Relaxed structures from a DFT study of interstitial O in SiC (P63mc)

They can include metastable forms and reference structures, such as a clean host or a free molecule. Learned potentials proposed many of the starting structures, and made any amorphous part.

A periodic cell (C48OSi48, charge -2), relaxed in r2SCAN:
97
Lattice="0 0 10.0772 9.2335 5.3309 0 0 10.6619 0" pbc="T T T"
C 0 0 1.859
C 1.539 2.665 1.859
C 3.078 5.324 1.879
C 6.159 5.334 1.88
C 1.54 7.971 1.851
C 4.612 7.997 1.879
C 7.673 8.009 1.852
C 3.078 10.661 1.86
C 6.151 10.665 1.879
C 9.232 10.657 1.878
C 4.638 13.338 1.853
C 7.699 13.328 1.879
Si 3.096 1.787 2.485
Si 1.537 4.428 2.524
Si 4.622 4.442 2.511
Si 7.705 4.448 2.523
Si 0.002 7.101 2.51
Si 3.074 7.099 2.511
Si 6.15 7.113 2.511
Si 9.212 7.119 2.483
Si 1.537 9.748 2.484
Si 4.604 9.778 2.525
Si 7.687 9.775 2.511
Si 6.159 12.443 2.511
C 3.171 1.831 4.319
C 9.139 7.161 4.318
C 1.538 9.663 4.318
C 1.538 4.422 4.409
C 4.631 4.452 4.403
C 7.71 4.452 4.409
C 3.081 7.086 4.403
C 6.137 7.115 4.402
C 4.598 9.783 4.411
C 7.677 9.787 4.402
C 6.172 12.446 4.403
C 9.232 12.42 4.402
Si 4.635 2.675 5.011
Si 0.003 5.314 5.021
Si 3.075 5.311 5.022
Si 6.173 5.337 5.023
Si 1.54 7.973 5.011
Si 4.603 8.007 5.022
Si 7.676 8.008 5.01
Si 6.138 10.668 5.022
Si 7.71 13.339 5.022
Si 0.084 0.048 5.063
Si 1.538 2.567 5.064
Si 2.991 10.71 5.066
O 1.539 11.548 5.683
C 4.617 2.664 6.916
C 3.086 5.344 6.914
C 6.138 5.332 6.913
C 1.541 7.996 6.915
C 4.628 7.981 6.913
C 7.697 7.996 6.914
C 6.173 10.661 6.914
C 9.225 10.678 6.912
C 7.687 13.313 6.912
C 1.538 2.783 7.003
C 9.131 5.272 7.002
C 3.184 10.6 7.005
Si 6.159 3.555 7.536
Si 1.541 6.218 7.536
Si 4.616 6.219 7.539
Si 6.158 8.885 7.536
Si 1.543 11.549 7.455
Si 7.695 11.551 7.539
Si 0 3.581 7.56
Si 3.08 3.577 7.563
Si 7.673 6.208 7.56
Si 3.101 8.869 7.563
Si 4.641 11.539 7.564
Si 9.215 14.203 7.561
C 6.171 3.563 9.434
C 1.541 6.205 9.433
C 4.619 6.219 9.443
C 6.146 8.892 9.434
C 1.542 11.55 9.425
C 7.696 11.552 9.442
C 3.095 3.558 9.455
C 7.685 6.232 9.452
C 0.007 8.87 9.453
C 3.077 8.867 9.455
C 9.219 8.89 9.453
C 4.631 11.562 9.455
Si 0.01 0.006 10.05
Si 1.539 2.655 10.05
Si 4.634 2.675 10.063
Si 3.081 5.325 10.07
Si 6.161 5.336 10.071
Si 1.54 7.978 10.062
Si 4.614 7.996 10.071
Si 7.681 8.005 10.062
Si 3.071 10.665 10.051
Si 6.154 10.666 10.071
Si 9.231 10.657 10.069
Si 7.702 13.329 10.07

A periodic cell (C48OSi48), relaxed in r2SCAN:
97
Lattice="0 0 10.0772 9.2335 5.3309 0 0 10.6619 0" pbc="T T T"
Si 1.546 2.674 0
Si 4.634 7.991 0.002
Si 4.628 13.322 0.003
C 0.011 10.228 1.736
C 1.574 2.743 1.889
C 0.015 5.325 1.886
C 3.132 5.327 1.878
C 6.191 5.321 1.88
C 1.599 7.879 1.859
C 4.646 7.983 1.89
C 7.688 8.07 1.888
C 3.067 10.649 1.881
C 6.127 10.657 1.878
C 7.66 13.213 1.859
C 4.615 13.314 1.891
Si 3.061 1.775 2.532
Si 4.64 4.429 2.516
Si 1.593 4.5 2.518
Si 0.01 7.083 2.506
Si 3.131 7.071 2.514
Si 6.197 7.107 2.532
Si 1.605 9.615 2.475
Si 4.617 9.761 2.516
Si 7.667 9.83 2.518
Si 6.128 12.4 2.514
Si 7.651 14.95 2.472
O 0.033 0.601 2.696
Si 0.015 2.196 2.691
C 3.072 1.796 4.426
C 1.573 4.493 4.415
C 4.635 4.454 4.409
C 0.013 7.123 4.4
C 3.106 7.121 4.407
C 6.188 7.126 4.425
C 1.554 9.767 4.37
C 4.625 9.785 4.409
C 7.686 9.823 4.415
C 6.155 12.453 4.407
C 7.706 15.1 4.368
C 0.013 1.978 4.555
Si 0.014 0.076 4.92
Si 4.626 2.679 5.038
Si 6.185 5.336 5.024
Si 0.014 5.356 5.032
Si 3.111 5.358 5.042
Si 1.556 8.006 5.024
Si 4.637 8.009 5.037
Si 3.077 10.668 5.024
Si 6.151 10.688 5.041
Si 7.706 13.339 5.024
Si 1.579 2.741 5.101
Si 7.683 8.072 5.101
C 0.015 0.015 6.875
C 4.629 2.674 6.926
C 0.014 5.338 6.917
C 3.103 5.339 6.927
C 6.178 5.334 6.916
C 1.559 7.997 6.907
C 4.633 8.006 6.924
C 3.084 10.668 6.916
C 6.158 10.67 6.927
C 7.705 13.327 6.907
C 1.572 2.695 6.966
C 7.689 8.025 6.965
Si 1.548 0.9 7.542
Si 1.558 6.221 7.545
Si 7.715 6.23 7.54
Si 0.016 8.886 7.512
Si 3.091 8.889 7.547
Si 7.706 11.551 7.545
Si 6.174 14.218 7.548
Si 0.014 3.569 7.566
Si 3.106 3.568 7.578
Si 4.642 6.228 7.551
Si 6.157 8.899 7.577
Si 4.622 11.559 7.553
C 1.561 6.198 9.436
C 4.641 6.218 9.445
C 7.716 6.221 9.448
C 0.015 8.84 9.407
C 3.093 8.879 9.446
C 4.623 11.549 9.447
C 7.703 11.528 9.436
C 1.548 11.553 9.449
C 6.171 14.21 9.446
C 0.016 3.559 9.454
C 3.099 3.553 9.463
C 6.165 8.883 9.462
Si 0.015 10.613 10
Si 0.015 5.327 10.071
Si 3.106 5.326 10.071
Si 6.178 5.327 10.069
Si 1.562 7.965 10.052
Si 7.716 8.004 10.075
Si 3.083 10.658 10.07
Si 6.157 10.656 10.071
Si 7.7 13.295 10.052

A periodic cell (C48OSi48, charge -1, atomic moments summing to 0.3 μB), relaxed in r2SCAN:
97
Lattice="0 0 10.0772 9.2335 5.3309 0 0 10.6619 0" pbc="T T T"
Si 1.557 2.663 0.003
Si 3.102 5.324 0.002
Si 4.638 7.991 0.009
Si 7.706 7.995 0
Si 6.159 10.654 0.003
Si 4.623 13.32 0.009
C 0.009 10.266 1.749
C 1.595 2.724 1.87
C 0.014 5.341 1.873
C 3.11 5.316 1.888
C 6.184 5.313 1.881
C 1.596 7.894 1.863
C 4.635 7.981 1.893
C 7.667 8.048 1.866
C 3.075 10.642 1.882
C 6.147 10.648 1.89
C 7.665 13.222 1.864
C 4.628 13.312 1.893
Si 3.067 1.773 2.508
Si 4.635 4.424 2.513
Si 1.552 4.466 2.523
Si 0.013 7.087 2.494
Si 3.122 7.069 2.513
Si 6.193 7.104 2.51
Si 1.603 9.63 2.475
Si 4.621 9.758 2.514
Si 7.708 9.794 2.522
Si 6.137 12.4 2.514
Si 7.651 14.961 2.474
O 0.034 0.649 2.698
Si 0.015 2.268 2.71
C 3.078 1.794 4.415
C 1.577 4.493 4.421
C 4.633 4.455 4.408
C 0.014 7.123 4.396
C 3.104 7.122 4.407
C 6.185 7.127 4.416
C 1.554 9.77 4.372
C 4.628 9.785 4.408
C 7.683 9.824 4.421
C 6.159 12.454 4.407
C 7.707 15.102 4.37
C 0.016 1.963 4.575
Si 0.015 0.077 4.925
Si 4.626 2.678 5.031
Si 6.183 5.338 5.019
Si 0.014 5.351 5.025
Si 3.108 5.358 5.04
Si 1.554 8.008 5.023
Si 4.636 8.01 5.033
Si 3.079 10.669 5.019
Si 6.152 10.69 5.041
Si 7.709 13.339 5.023
Si 1.578 2.735 5.095
Si 7.686 8.068 5.095
C 0.012 0.007 6.878
C 4.629 2.674 6.922
C 0.013 5.338 6.915
C 3.105 5.34 6.926
C 6.175 5.335 6.913
C 1.556 7.995 6.908
C 4.632 8.004 6.923
C 3.084 10.666 6.913
C 6.154 10.671 6.926
C 7.705 13.325 6.909
C 1.576 2.692 6.963
C 7.686 8.024 6.964
Si 1.546 0.897 7.541
Si 1.559 6.217 7.546
Si 7.716 6.227 7.539
Si 0.014 8.886 7.52
Si 3.09 8.888 7.55
Si 7.703 11.548 7.547
Si 6.173 14.219 7.549
Si 0.016 3.565 7.566
Si 3.107 3.57 7.577
Si 4.641 6.228 7.557
Si 6.156 8.901 7.577
Si 4.622 11.559 7.557
C 1.563 6.199 9.434
C 4.639 6.218 9.45
C 7.716 6.215 9.438
C 0.016 8.842 9.413
C 3.094 8.88 9.447
C 1.547 11.546 9.441
C 7.7 11.529 9.435
C 6.172 14.209 9.447
C 0.016 3.554 9.452
C 3.104 3.557 9.456
C 6.162 8.888 9.457
C 4.626 11.549 9.45
Si 0.013 10.62 10.008
Si 0.014 5.33 10.073
Si 6.179 5.331 10.074
Si 1.559 7.965 10.059
Si 3.083 10.664 10.076
Si 7.703 13.294 10.06

A periodic cell (C48OSi48), relaxed in r2SCAN:
97
Lattice="0 0 10.0772 9.2335 5.3309 0 0 10.6619 0" pbc="T T T"
Si 4.559 2.66 0.104
Si 6.156 5.418 0.092
Si 7.728 13.33 0.096
C 1.553 2.671 1.879
C 0.031 5.328 1.873
C 3.1 5.342 1.879
C 1.573 8.003 1.873
C 4.64 8.015 1.88
C 7.716 8.013 1.881
C 0.021 10.669 1.876
C 3.093 10.67 1.88
C 6.177 10.674 1.875
C 4.6 2.662 1.96
C 6.17 5.377 1.952
C 7.764 13.308 1.966
Si 0.014 1.785 2.51
Si 1.563 4.444 2.511
Si 4.626 4.459 2.53
Si 0.064 7.09 2.519
Si 3.106 7.121 2.51
Si 6.176 7.15 2.534
Si 1.557 9.774 2.51
Si 4.634 9.79 2.512
Si 7.719 9.79 2.51
Si 3.068 12.431 2.536
Si 6.178 12.44 2.519
Si 7.723 15.114 2.517
C 0.018 1.785 4.408
C 1.57 4.44 4.408
C 4.636 4.454 4.407
C 0.082 7.081 4.376
C 3.114 7.117 4.407
C 6.181 7.149 4.409
C 1.558 9.775 4.409
C 4.637 9.787 4.41
C 7.722 9.787 4.408
C 3.072 12.429 4.409
C 6.177 12.439 4.393
C 7.723 15.117 4.392
Si 7.776 13.302 4.915
Si 1.556 2.669 5.039
Si 0.037 5.331 5.034
Si 3.103 5.34 5.035
Si 6.181 5.371 4.979
Si 1.576 7.997 5.033
Si 4.642 8.014 5.039
Si 7.722 8.014 5.04
Si 0.021 10.669 5.032
Si 3.095 10.664 5.039
Si 6.181 10.674 5.034
Si 4.612 13.32 4.978
C 7.799 13.291 6.73
C 1.564 2.673 6.925
C 4.618 2.671 6.853
C 0.03 5.332 6.921
C 3.103 5.341 6.923
C 6.175 5.357 6.861
C 1.572 8.004 6.921
C 4.643 8.008 6.925
C 7.718 8.004 6.926
C 0.02 10.667 6.922
C 3.103 10.673 6.925
C 6.18 10.679 6.924
Si 6.224 14.198 7.134
Si 3.107 3.566 7.548
Si 4.644 6.225 7.548
Si 7.711 6.219 7.548
Si 0.012 8.878 7.528
Si 4.645 11.575 7.549
Si 7.728 11.578 7.532
Si 0.025 3.561 7.553
Si 1.565 6.228 7.552
Si 3.105 8.897 7.554
Si 6.181 8.9 7.554
Si 1.56 11.558 7.554
O 6.644 13.909 8.65
C 1.55 0.898 9.445
C 0.014 3.563 9.444
C 3.085 3.563 9.448
C 1.56 6.231 9.445
C 4.636 6.247 9.447
C 7.699 6.225 9.448
C 0.007 8.884 9.448
C 3.095 8.905 9.444
C 6.174 8.906 9.446
C 4.634 11.587 9.451
C 7.722 11.576 9.453
C 6.116 3.599 9.918
Si 1.544 2.673 10.067
Si 0.019 5.34 10.066
Si 3.096 5.346 10.067
Si 1.558 8.01 10.065
Si 4.631 8.024 10.068
Si 7.709 8.012 10.068
Si 0.011 10.662 10.065
Si 3.091 10.677 10.068
Si 6.179 10.687 10.064

A periodic cell (C48OSi48), relaxed in r2SCAN:
97
Lattice="0 0 10.0772 9.2335 5.3309 0 0 10.6619 0" pbc="T T T"
Si 1.539 2.672 0.017
Si 1.552 7.986 0.016
Si 4.642 8.014 0.003
Si 7.699 7.992 0.016
Si 9.224 10.644 0.027
Si 0.014 10.65 0.012
Si 3.083 10.661 0.022
Si 6.155 10.67 0.015
Si 4.622 13.328 0.011
Si 7.705 13.324 0.02
C 3.472 5.525 1.728
C 1.51 2.637 1.913
C 4.622 2.668 1.9
C 6.257 5.338 1.88
C 1.564 7.974 1.899
C 7.699 7.988 1.908
C 4.688 8.092 1.888
C 0.024 10.633 1.897
C 9.108 10.626 1.909
C 3.075 10.676 1.909
C 6.125 10.693 1.899
C 7.713 13.319 1.907
Si 4.758 4.446 2.498
Si 0.012 7.072 2.544
Si 6.167 7.113 2.526
Si 9.212 7.052 2.54
Si 3.181 7.193 2.498
Si 1.553 9.759 2.532
Si 4.618 9.821 2.535
Si 7.603 9.768 2.536
Si 6.163 12.444 2.534
Si 7.739 15.086 2.529
Si 3.07 1.791 2.552
O 2.369 5.319 2.593
Si 1.178 4.26 2.704
C 3.055 1.772 4.444
C 4.596 4.435 4.388
C 3.093 7.112 4.402
C 6.145 7.096 4.42
C 9.207 7.069 4.436
C 1.529 9.757 4.427
C 4.599 9.777 4.429
C 7.645 9.759 4.436
C 6.145 12.434 4.429
C 9.23 12.407 4.44
C 7.686 15.082 4.422
C 1.397 4.346 4.559
Si 4.603 2.663 5.045
Si 3.021 5.307 4.986
Si 6.143 5.319 5.036
Si 1.546 7.976 5.042
Si 4.612 7.995 5.047
Si 1.497 2.605 5.117
Si 7.675 7.979 5.055
Si 9.168 10.64 5.113
Si 3.064 10.651 5.058
Si 6.128 10.661 5.062
Si 7.69 13.312 5.054
Si 9.22 15.962 5.058
C 4.612 2.663 6.935
C 3.069 5.32 6.911
C 6.161 5.319 6.919
C 1.542 7.98 6.936
C 4.621 7.999 6.928
C 7.692 7.989 6.94
C 0.002 10.643 6.945
C 3.071 10.651 6.945
C 6.146 10.663 6.946
C 7.693 13.318 6.942
C 1.528 2.632 6.982
C 9.204 10.657 6.981
Si 4.628 6.219 7.53
Si 3.072 3.544 7.563
Si 1.532 6.205 7.57
Si 7.7 6.21 7.562
Si 0.004 8.868 7.572
Si 3.08 8.874 7.57
Si 6.157 8.885 7.569
Si 9.226 8.873 7.588
Si 1.538 11.529 7.596
Si 4.608 11.547 7.572
Si 7.679 11.551 7.594
Si 6.155 14.21 7.565
C 4.671 6.242 9.412
C 0.001 3.546 9.476
C 3.085 3.555 9.461
C 1.544 6.205 9.477
C 7.719 6.219 9.455
C 0.012 8.875 9.466
C 3.088 8.883 9.466
C 6.175 8.897 9.459
C 1.548 11.547 9.484
C 4.617 11.553 9.465
C 7.696 11.553 9.479
C 6.166 14.214 9.463
Si 3.138 5.356 10
Si 6.188 5.334 10.07

A periodic cell (C92OSi92, charge -2), relaxed in r2SCAN:
185
Lattice="1.5389 7.9964 10.0772 10.7724 7.9964 0 -9.2335 10.6619 0" pbc="T T T"
Si -3.082 5.33 0
Si -0.001 5.325 0.002
Si 3.078 5.327 0.003
Si 6.159 5.332 0.001
Si -4.618 7.999 0.003
Si -1.54 7.991 0.008
Si 1.539 7.987 0.013
Si 4.616 7.993 0.009
Si 7.694 7.997 0.003
Si -3.081 10.664 0.008
Si 6.154 10.664 0.005
Si -1.541 13.331 0.01
Si 4.621 13.327 0.009
Si 0 15.993 0.008
C 1.539 2.667 1.871
C -0.001 5.326 1.889
C 3.079 5.327 1.89
C -4.622 7.998 1.891
C -1.545 7.99 1.895
C 1.537 7.988 1.899
C 4.62 7.991 1.896
C 7.7 7.997 1.89
C -6.157 10.662 1.873
C -3.084 10.661 1.894
C -0.005 10.655 1.889
C 3.076 10.656 1.889
C 6.155 10.658 1.892
C 9.218 10.671 1.857
C -4.599 13.337 1.858
C -1.536 13.329 1.897
C 1.539 13.322 1.886
C 4.619 13.322 1.896
C 7.69 13.328 1.889
C -3.071 15.995 1.889
C 0.003 15.996 1.894
C 3.078 15.975 1.862
C 1.539 18.658 1.873
Si -1.543 4.441 2.518
Si 1.539 4.432 2.537
Si -3.087 7.109 2.524
Si -0.003 7.101 2.526
Si 3.078 7.102 2.525
Si 6.163 7.109 2.524
Si -4.629 9.778 2.538
Si -1.545 9.772 2.521
Si 1.536 9.771 2.517
Si 4.613 9.771 2.518
Si 7.696 9.774 2.519
Si 10.755 9.783 2.497
Si -6.137 12.45 2.498
Si -3.076 12.441 2.52
Si 0.003 12.433 2.517
Si 3.075 12.434 2.516
Si 6.154 12.434 2.522
Si -4.61 15.104 2.519
Si -1.532 15.106 2.526
Si 1.542 15.098 2.516
Si 4.613 15.1 2.519
Si 3.077 17.747 2.499
Si 0.012 17.774 2.539
C -6.064 12.492 4.332
C 3.077 17.662 4.333
C 1.448 20.487 4.331
C 1.538 4.431 4.421
C -0.006 7.106 4.417
C 3.078 7.106 4.417
C -4.632 9.779 4.423
C -1.544 9.77 4.414
C 1.535 9.768 4.412
C 4.61 9.772 4.412
C 7.679 9.775 4.413
C -3.059 12.44 4.414
C 0.002 12.429 4.413
C 3.078 12.432 4.413
C 6.155 12.433 4.415
C 9.22 12.453 4.412
C -4.602 15.12 4.413
C -1.534 15.104 4.418
C 1.533 15.083 4.413
C 4.622 15.084 4.414
C 7.686 15.107 4.416
C -3.072 17.776 4.416
C 0.013 17.774 4.423
Si 0.007 5.318 5.037
Si -1.545 7.995 5.038
Si 1.536 7.991 5.037
Si 4.617 7.994 5.037
Si -3.096 10.659 5.037
Si -0.006 10.655 5.035
Si 3.072 10.657 5.034
Si 6.15 10.656 5.037
Si 9.219 10.67 5.024
Si -4.6 13.337 5.023
Si -1.532 13.325 5.038
Si 1.535 13.318 5.036
Si 4.618 13.32 5.038
Si 7.691 13.333 5.039
Si -6.163 15.98 5.036
Si -3.07 16 5.038
Si 0.009 16.004 5.039
Si 3.076 15.972 5.025
Si 6.145 16.006 5.04
Si -1.521 18.658 5.039
Si 1.623 18.705 5.08
Si 4.531 18.706 5.079
Si 3.078 21.227 5.078
O 3.078 19.546 5.7
C 1.536 7.996 6.924
C -3.059 10.662 6.927
C 0.004 10.659 6.923
C 3.077 10.661 6.922
C 6.153 10.664 6.925
C -4.614 13.326 6.926
C -1.539 13.323 6.927
C 1.54 13.322 6.926
C 4.616 13.324 6.927
C 7.694 13.324 6.928
C 10.758 13.344 6.928
C -6.143 16.01 6.926
C -3.074 15.995 6.928
C -0.008 15.97 6.932
C 3.078 15.989 6.93
C 6.163 15.972 6.931
C 9.227 15.997 6.927
C -4.62 18.665 6.924
C -1.559 18.66 6.93
C 0.002 21.322 6.927
C 1.436 18.595 7.02
C 4.72 18.596 7.019
C 3.078 21.443 7.015
Si 3.078 19.545 7.472
Si -0.003 8.883 7.553
Si 3.074 8.884 7.553
Si -1.536 11.548 7.551
Si 1.539 11.548 7.554
Si 4.615 11.55 7.556
Si 7.703 11.547 7.553
Si -3.082 14.214 7.556
Si -0.003 14.207 7.558
Si 3.077 14.218 7.559
Si 6.158 14.208 7.559
Si 9.23 14.223 7.556
Si -7.696 16.877 7.552
Si -4.612 16.888 7.552
Si -1.535 16.882 7.559
Si 1.52 16.864 7.582
Si 4.634 16.865 7.582
Si 7.689 16.883 7.558
Si -3.083 19.547 7.554
Si -0.02 19.536 7.581
Si 6.176 19.536 7.577
Si 1.538 22.236 7.578
Si 4.621 22.233 7.573
C 3.076 8.883 9.444
C 1.537 11.548 9.445
C -1.544 11.552 9.444
C 4.618 11.55 9.447
C -4.615 16.882 9.446
C 10.769 16.88 9.444
C -3.079 19.549 9.447
C 3.077 19.543 9.448
C -1.535 22.218 9.446
C 3.078 24.873 9.446
C -3.076 14.219 9.454
C -0.002 14.21 9.456
C 3.077 14.207 9.457
C 6.157 14.212 9.457
C 9.234 14.22 9.453
C -1.537 16.882 9.457
C 1.539 16.862 9.477
C 4.615 16.864 9.476
C 7.692 16.882 9.456
C -0.012 19.554 9.476
C 6.167 19.553 9.472
C 1.529 22.218 9.473
C 4.631 22.21 9.462
Si -0.009 10.664 10.063
Si 3.078 10.661 10.073
Si 12.309 15.989 10.073
Si -4.617 18.658 10.074
Si 1.547 18.66 10.068
Si 4.608 18.661 10.067
Si -3.069 21.328 10.064
Si 3.08 21.311 10.065
Si 4.62 23.979 10.069

A periodic cell (C92OSi92), relaxed in r2SCAN:
185
Lattice="1.5389 7.9964 10.0772 10.7724 7.9964 0 -9.2335 10.6619 0" pbc="T T T"
Si -1.53 2.678 0.004
Si 1.527 2.68 0.005
Si -0.001 5.343 0.001
Si 6.153 5.327 0.004
Si 6.164 10.652 0.001
Si -4.627 13.321 0.008
Si 4.625 13.304 0
C 1.537 18.218 1.737
C 1.556 2.763 1.894
C 0 5.364 1.894
C 3.102 5.367 1.884
C -4.627 7.992 1.885
C -1.544 8.004 1.884
C 1.544 8.004 1.884
C 4.633 8.001 1.885
C 7.724 7.981 1.885
C -3.096 10.648 1.885
C -0.004 10.647 1.883
C 3.088 10.646 1.885
C 6.182 10.645 1.892
C -6.188 10.653 1.885
C 9.216 10.752 1.894
C -4.639 13.316 1.896
C -1.564 13.278 1.887
C 1.539 13.283 1.883
C 4.636 13.278 1.887
C 7.674 13.359 1.883
C -0.043 15.855 1.868
C 3.119 15.858 1.869
C -3.078 15.983 1.89
Si -1.57 4.522 2.524
Si 1.572 4.526 2.525
Si -3.087 7.128 2.518
Si 0 7.134 2.518
Si 3.092 7.132 2.518
Si 6.165 7.104 2.52
Si -4.633 9.769 2.517
Si -1.548 9.773 2.516
Si 1.542 9.773 2.517
Si 4.634 9.771 2.519
Si 7.728 9.769 2.535
Si -6.191 12.441 2.536
Si -3.1 12.417 2.519
Si -0.008 12.415 2.515
Si 3.085 12.415 2.516
Si 6.168 12.42 2.521
Si -1.569 15.039 2.516
Si 1.538 15.046 2.51
Si 4.642 15.039 2.516
Si -4.619 15.103 2.52
Si -0.053 17.595 2.479
Si 3.127 17.598 2.48
Si 10.772 10.193 2.698
O 1.556 19.263 2.688
C 1.555 4.492 4.42
C -0.001 7.127 4.413
C 3.087 7.127 4.414
C -4.625 9.778 4.41
C -1.543 9.779 4.412
C 1.541 9.778 4.414
C 4.625 9.779 4.415
C 7.714 9.784 4.427
C -3.087 12.435 4.414
C -0.003 12.435 4.411
C 3.078 12.435 4.412
C 6.16 12.439 4.417
C -6.181 12.451 4.426
C 9.215 12.487 4.419
C -4.619 15.106 4.413
C -1.545 15.093 4.41
C 1.537 15.091 4.404
C 4.619 15.095 4.41
C 7.689 15.123 4.414
C -3.075 17.773 4.412
C 0 17.754 4.373
C 3.075 17.752 4.374
C 1.536 20.631 4.56
Si 1.537 18.725 4.933
Si -0.003 5.355 5.039
Si -1.542 8.007 5.04
Si 1.542 8.005 5.04
Si 4.625 8.005 5.04
Si -3.085 10.661 5.037
Si -0.002 10.663 5.036
Si 3.081 10.663 5.037
Si 6.162 10.664 5.043
Si -4.624 13.326 5.037
Si -1.544 13.321 5.038
Si 1.538 13.322 5.036
Si 4.616 13.324 5.04
Si 7.681 13.352 5.045
Si -6.141 16.017 5.041
Si -3.077 15.992 5.034
Si 0.002 15.988 5.029
Si 3.072 15.988 5.03
Si 6.147 15.999 5.036
Si -1.525 18.655 5.025
Si 4.599 18.656 5.024
Si 9.205 10.733 5.106
Si 3.101 21.396 5.105
C 1.541 7.991 6.933
C -3.077 10.657 6.925
C 0.001 10.662 6.925
C 3.076 10.663 6.927
C 6.154 10.664 6.933
C -4.613 13.322 6.925
C -1.539 13.324 6.926
C 1.538 13.326 6.925
C 4.614 13.326 6.929
C 7.687 13.335 6.933
C 10.767 13.324 6.922
C -6.144 15.99 6.925
C -3.076 15.991 6.923
C 0 15.992 6.917
C 3.074 15.992 6.918
C 6.151 15.996 6.924
C 9.233 15.993 6.929
C -4.614 18.661 6.93
C -1.536 18.656 6.917
C 1.537 18.675 6.877
C 4.611 18.656 6.915
C -0.027 21.344 6.97
C 3.098 21.343 6.967
Si -7.692 16.86 7.543
Si 1.537 16.897 7.532
Si 0.001 19.547 7.546
Si 3.074 19.547 7.544
Si -0.001 8.887 7.557
Si 3.08 8.889 7.559
Si -1.54 11.548 7.558
Si 1.538 11.552 7.557
Si 4.614 11.55 7.561
Si 7.679 11.561 7.582
Si -3.078 14.213 7.555
Si 0 14.217 7.553
Si 3.075 14.218 7.554
Si 6.151 14.221 7.559
Si 9.232 14.215 7.56
Si -4.612 16.882 7.556
Si -1.537 16.88 7.551
Si 4.611 16.882 7.551
Si 7.692 16.879 7.558
Si -3.074 19.546 7.556
Si 6.154 19.539 7.551
Si 1.535 22.209 7.567
Si 4.633 22.21 7.572
C -3.081 14.211 9.449
C -0.002 14.217 9.449
C 3.078 14.217 9.449
C -1.542 16.877 9.446
C 1.537 16.881 9.438
C 4.618 16.875 9.447
C -0.004 19.533 9.445
C 3.078 19.531 9.443
C 6.161 19.53 9.447
C 3.078 24.818 9.424
C 3.072 8.889 9.46
C -1.536 11.549 9.454
C 1.538 11.561 9.452
C 4.612 11.551 9.456
C 6.157 14.217 9.451
C 9.237 14.206 9.455
C -4.621 16.874 9.451
C 7.701 16.874 9.451
C 10.778 16.884 9.459
C -3.082 19.543 9.451
C -1.551 22.21 9.469
C 1.533 22.183 9.451
C 4.629 22.184 9.454
Si -7.695 18.6 10.004
Si -1.542 13.331 10.072
Si 4.619 13.334 10.074
Si -3.08 15.988 10.073
Si -0.001 15.994 10.069
Si 3.077 15.994 10.069
Si 6.159 15.992 10.074
Si 9.24 15.985 10.076
Si 4.618 18.648 10.072
Si -4.623 18.653 10.076
Si -1.544 18.65 10.073
Si 1.537 18.65 10.07
Si -0.012 21.304 10.076
Si 3.079 21.301 10.071
Si 1.53 23.946 10.067
Si 4.627 23.948 10.068
